Relaxed structures: Zn0.1875Cd0.8125Se/Zn0.375Cd0.25Mg0.375S0.125Se0.875 on InP(001)

Each layer is strained to the substrate's lattice, and an alloy is one quasirandom cell.

Bulk Zn0.375Cd0.25Mg0.375S0.125Se0.875, strained in its (001) plane (4 Cd, 6 Mg, 2 S, 14 Se and 6 Zn atoms), relaxed in r2SCAN+rVV10:
32
Lattice="8.3226 0 0 0 8.3226 0 0 0 11.541" pbc="T T T"
Cd 4.216 8.312 0.702
Zn 8.273 8.3 0.74
Mg 4.214 4.164 0.755
Mg 8.267 4.164 0.803
Se 2.096 4.183 2.141
Se 1.982 8.317 2.086
Se 6.339 8.311 2.3
Se 6.222 4.176 2.362
Cd 2.06 2.064 3.678
Zn 6.262 2.063 3.68
Cd 2.123 6.279 3.723
Zn 6.205 6.265 3.726
Se 4.264 2.013 5.114
Se 8.222 6.242 5.141
S 4.278 6.3 5.094
Se 8.223 2.096 5.173
Zn 4.202 8.246 6.418
Zn 0.025 4.186 6.502
Mg 4.153 4.226 6.46
Zn 8.282 8.316 6.472
Se 2.086 8.257 7.735
S 2.02 4.23 7.762
Se 6.231 8.307 7.837
Se 6.31 4.179 7.871
Cd 2.03 2.121 9.239
Mg 6.285 2.077 9.297
Mg 2.024 6.186 9.28
Mg 6.289 6.251 9.341
Se 4.204 2.151 10.744
Se 4.151 6.165 10.713
Se 8.27 2.025 10.897
Se 8.319 6.281 10.869

A superlattice of the two layers (27 Cd, 8 Mg, 3 S, 45 Se and 13 Zn atoms), relaxed in r2SCAN:
96
Lattice="8.3226 0 0 0 8.3226 0 0 0 35.98" pbc="T T T"
Cd 4.217 4.21 0.762
Cd 8.285 4.161 0.794
Cd 4.202 8.266 0.809
Zn 8.278 8.31 0.814
Se 1.962 8.313 2.225
Se 2.091 4.171 2.321
Se 6.362 8.314 2.327
Se 6.248 4.172 2.427
Cd 2.006 2.054 3.887
Cd 1.996 6.27 3.909
Cd 6.314 2.054 3.959
Cd 6.325 6.273 3.981
Se 4.141 2.075 5.416
Se 4.141 6.254 5.423
Se 0.022 2.084 5.647
Se 0.023 6.247 5.67
Zn 0.008 0.011 7.001
Cd 4.155 0.005 7.014
Zn 0.009 4.159 7.01
Cd 4.156 4.162 7.011
Se 6.357 0.006 8.447
Se 1.966 0.006 8.459
Se 1.963 4.163 8.483
Se 6.362 4.164 8.471
Cd 2.013 2.07 10.078
Cd 6.307 2.071 10.076
Cd 2.012 6.26 10.075
Cd 6.308 6.26 10.074
Se 4.157 2.091 11.592
Se 4.157 6.238 11.592
Se 0.001 1.972 11.77
Se 0.001 6.36 11.769
Zn 0.007 0.005 13.23
Cd 4.144 0.004 13.198
Cd 0.01 4.166 13.216
Cd 4.141 4.163 13.214
Se 1.969 0.005 14.706
Se 6.342 0.006 14.66
Se 2.069 4.161 14.839
Se 6.242 4.16 14.787
Cd 6.293 2.039 16.33
Cd 6.283 6.288 16.317
Cd 2.011 2.038 16.396
Cd 2.019 6.289 16.386
Se 4.182 2.126 17.885
Se 4.182 6.202 17.884
Se 8.275 6.302 18.036
Se 8.277 2.013 18.062
Cd 4.24 0.003 19.423
Mg 4.225 4.163 19.407
Mg 8.264 4.169 19.469
Zn 8.256 8.303 19.455
Se 2.104 4.183 20.785
Se 1.984 8.314 20.772
Se 6.222 4.174 21.023
Se 6.345 8.317 21.022
Cd 2.067 2.077 22.341
Zn 6.267 2.081 22.37
Zn 6.209 6.25 22.407
Cd 2.129 6.263 22.386
Se 4.263 2.027 23.787
Se 8.236 2.1 23.844
Se 8.231 6.228 23.81
S 4.279 6.29 23.764
Mg 4.144 4.232 25.129
Zn 4.21 8.247 25.066
Zn 8.289 8.31 25.125
Zn 0.024 4.181 25.179
S 2.024 4.228 26.422
Se 2.096 8.257 26.385
Se 6.3 4.17 26.531
Se 6.234 8.304 26.487
Cd 2.038 2.117 27.891
Mg 6.274 2.065 27.945
Mg 2.03 6.188 27.909
Mg 6.27 6.249 27.978
Se 4.144 6.148 29.349
Se 4.208 2.166 29.398
Se 8.268 2.024 29.529
Se 8.319 6.283 29.479
Mg 8.276 4.174 30.946
Cd 4.213 8.306 30.855
Zn 8.284 8.295 30.904
Mg 4.217 4.172 30.957
Se 2.08 4.181 32.314
Se 1.99 8.301 32.251
Se 6.335 8.298 32.438
Se 6.257 4.178 32.524
Zn 6.277 2.047 33.807
Cd 2.039 2.055 33.836
Cd 2.119 6.269 33.902
Zn 6.217 6.27 33.885
Se 4.276 2.06 35.218
S 4.293 6.256 35.224
Se 8.202 1.96 35.332
Se 8.215 6.354 35.326
